Relaxed structures: Fm-3m SrCl2(110) on Pm-3m SrTiO3(110)

2 cells of SrCl2(110) on 3 of SrTiO3(110), with [001] along [1-11]; the film is strained by −2.9% and −2.9% in the plane and +3.1% along its normal. The learned potential PET-MAD placed the film on the substrate, for up to three pairs of terminations. DFT then relaxed up to 6 Å on each side of the interface, with the rest of the substrate held and the rest of the film rigid, and the same atoms of each slab alone.

The interface (32 Cl, 63 O, 37 Sr and 21 Ti atoms), relaxed in r2SCAN+rVV10:
153
Lattice="3.902 5.5182 0 -7.804 5.5182 0 0 0 51.84" pbc="T T F"
O -5.85 4.438 6.537
O -1.948 4.438 6.537
O 1.954 4.438 6.537
O 0.002 2.602 7.443
O -3.9 8.12 7.443
O 0.002 8.12 7.443
Sr 0.002 0.075 7.619
Ti -1.95 3.034 7.566
Ti 1.952 3.034 7.566
Sr -3.901 5.593 7.619
Sr 0.001 5.593 7.619
Ti -1.95 8.552 7.566
O -5.852 6.721 8.856
O -1.95 6.721 8.856
O 1.952 6.721 8.856
O -1.952 3.964 9.116
O 1.951 3.964 9.116
O -1.952 9.482 9.116
Ti -5.851 5.583 10.343
Ti -1.949 5.583 10.343
Ti 1.953 5.583 10.343
Sr -3.901 2.793 10.389
Sr 0.001 2.793 10.389
O -3.902 5.501 10.351
O 0 5.502 10.351
Sr -3.901 8.312 10.389
O -3.902 11.02 10.351
O -1.951 1.38 11.736
O -5.853 4.139 11.736
O -1.951 4.139 11.736
O 1.951 4.139 11.736
O -5.853 6.898 11.736
O -1.951 6.898 11.736
Sr 0 0 13.116
O -3.902 2.759 13.116
Ti -1.951 2.759 13.116
O 0 2.759 13.116
Ti 1.951 2.759 13.116
Sr -3.902 5.518 13.116
Sr 0 5.518 13.116
O -3.902 8.277 13.116
Ti -1.951 8.277 13.116
O -1.951 1.38 14.495
O -5.853 4.139 14.495
O -1.951 4.139 14.495
O 1.951 4.139 14.495
O -5.853 6.898 14.495
O -1.951 6.898 14.495
O 0 0 15.875
Sr -3.902 2.759 15.875
Sr 0 2.759 15.875
Ti -5.853 5.518 15.875
O -3.902 5.518 15.875
Ti -1.951 5.518 15.875
O 0 5.518 15.875
Ti 1.951 5.518 15.875
Sr -3.902 8.277 15.875
O -1.951 1.38 17.254
O -5.853 4.139 17.254
O -1.951 4.139 17.254
O 1.951 4.139 17.254
O -5.853 6.898 17.254
O -1.951 6.898 17.254
Sr 0 0 18.634
O -3.902 2.759 18.634
Ti -1.951 2.759 18.634
O 0 2.759 18.634
Ti 1.951 2.759 18.634
Sr -3.902 5.518 18.634
Sr 0 5.518 18.634
O -3.902 8.277 18.634
Ti -1.951 8.277 18.634
O -1.935 4.153 19.946
O -5.87 4.151 19.972
O 1.959 4.159 19.966
O -1.971 1.399 20.05
O -5.825 6.921 20.081
O -1.955 6.912 20.081
Sr -0.01 2.788 21.328
Sr -3.89 8.241 21.302
O 0.003 0.052 21.36
O -3.909 5.425 21.402
Ti -5.866 5.527 21.421
Ti -1.974 5.531 21.443
O 0.018 5.457 21.418
Ti 1.943 5.573 21.365
Sr -0.024 8.292 21.393
O -1.921 3.931 22.58
O 2.109 3.97 22.63
O -2.12 9.432 22.639
O -1.958 6.666 22.939
O 1.919 6.723 22.873
O -5.796 6.635 22.955
O 0.053 2.628 24.016
Ti 1.945 2.868 24.04
Sr -0.082 0.081 24.081
O -3.919 2.813 24.06
Ti -1.93 2.929 24.126
Sr 0.057 5.64 24.131
Ti -2 8.44 24.189
Sr -3.902 5.424 24.338
O -3.925 7.872 24.452
O -1.766 4.346 25.192
O 2.07 4.068 25.346
O -2.255 9.828 25.265
Cl -1.952 1.416 26.191
Cl -1.475 7.195 26.5
Sr -4.077 8.56 26.857
Sr -1.063 4.487 27.459
Cl -3.945 5.141 27.514
Cl 0.922 2.397 27.783
Cl 0.406 6.342 29.709
Cl -3.535 9.258 29.657
Sr -4.485 3.758 30.002
Sr -0.406 1.056 30.054
Cl -1.616 3.667 30.157
Cl -5.385 6.426 30.344
Cl 0.501 2.421 32.532
Cl -3.401 5.18 32.532
Sr -0.456 5.205 32.532
Cl 2.488 5.232 32.532
Sr -4.358 7.964 32.532
Cl -1.414 7.991 32.532
Sr -0.456 1.066 35.069
Sr -4.358 3.825 35.069
Cl -1.414 3.852 35.069
Cl -5.316 6.612 35.069
Cl 0.501 6.559 35.069
Cl -3.401 9.318 35.069
Cl 0.501 2.421 37.606
Cl -3.401 5.18 37.606
Sr -0.456 5.205 37.605
Cl 2.488 5.232 37.606
Sr -4.358 7.964 37.605
Cl -1.414 7.991 37.606
Sr -0.456 1.066 40.142
Sr -4.358 3.825 40.142
Cl -1.414 3.852 40.143
Cl -5.316 6.612 40.143
Cl 0.501 6.559 40.143
Cl -3.401 9.318 40.143
Cl 0.513 2.441 42.635
Cl -3.389 5.2 42.635
Cl 2.477 5.218 42.638
Cl -1.426 7.978 42.638
Sr -0.456 5.208 42.789
Sr -4.358 7.968 42.789
Sr -0.457 1.072 44.971
Sr -4.359 3.831 44.971
Cl -1.437 3.826 45.291
Cl -5.339 6.585 45.291
Cl 0.523 6.595 45.294
Cl -3.379 9.354 45.294

The strained slab of Fm-3m SrCl2(110) alone (32 Cl and 16 Sr atoms), relaxed in r2SCAN+rVV10:
48
Lattice="3.902 5.5182 0 -7.804 5.5182 0 0 0 32" pbc="T T F"
Cl 0.511 2.493 7.044
Cl 2.454 5.244 7.045
Cl -3.391 5.252 7.045
Cl -1.447 8.003 7.045
Sr -0.468 5.25 7.366
Sr -4.369 8.008 7.365
Sr -0.465 1.109 9.548
Sr -4.367 3.869 9.55
Cl -1.435 3.878 9.7
Cl -5.337 6.638 9.699
Cl 0.504 6.62 9.701
Cl -3.398 9.378 9.701
Cl 0.492 2.461 12.194
Cl -3.41 5.221 12.194
Sr -0.465 5.246 12.194
Cl 2.479 5.273 12.195
Sr -4.367 8.005 12.194
Cl -1.423 8.032 12.195
Sr -0.465 1.107 14.731
Sr -4.367 3.866 14.731
Cl -1.423 3.893 14.732
Cl 0.492 6.6 14.732
Cl -5.325 6.652 14.732
Cl -3.41 9.359 14.732
Cl 0.492 2.461 17.268
Cl -3.41 5.221 17.268
Sr -0.465 5.246 17.268
Cl 2.479 5.273 17.268
Sr -4.367 8.005 17.268
Cl -1.423 8.032 17.268
Sr -0.465 1.107 19.805
Sr -4.367 3.866 19.805
Cl -1.423 3.893 19.805
Cl 0.492 6.6 19.805
Cl -5.325 6.652 19.805
Cl -3.41 9.359 19.805
Cl 0.504 2.482 22.297
Cl -3.398 5.241 22.297
Cl 2.468 5.259 22.301
Cl -1.434 8.018 22.301
Sr -0.465 5.249 22.451
Sr -4.367 8.008 22.451
Sr -0.466 1.113 24.634
Sr -4.368 3.872 24.634
Cl -1.446 3.867 24.953
Cl -5.348 6.626 24.953
Cl 0.514 6.636 24.956
Cl -3.388 9.395 24.956
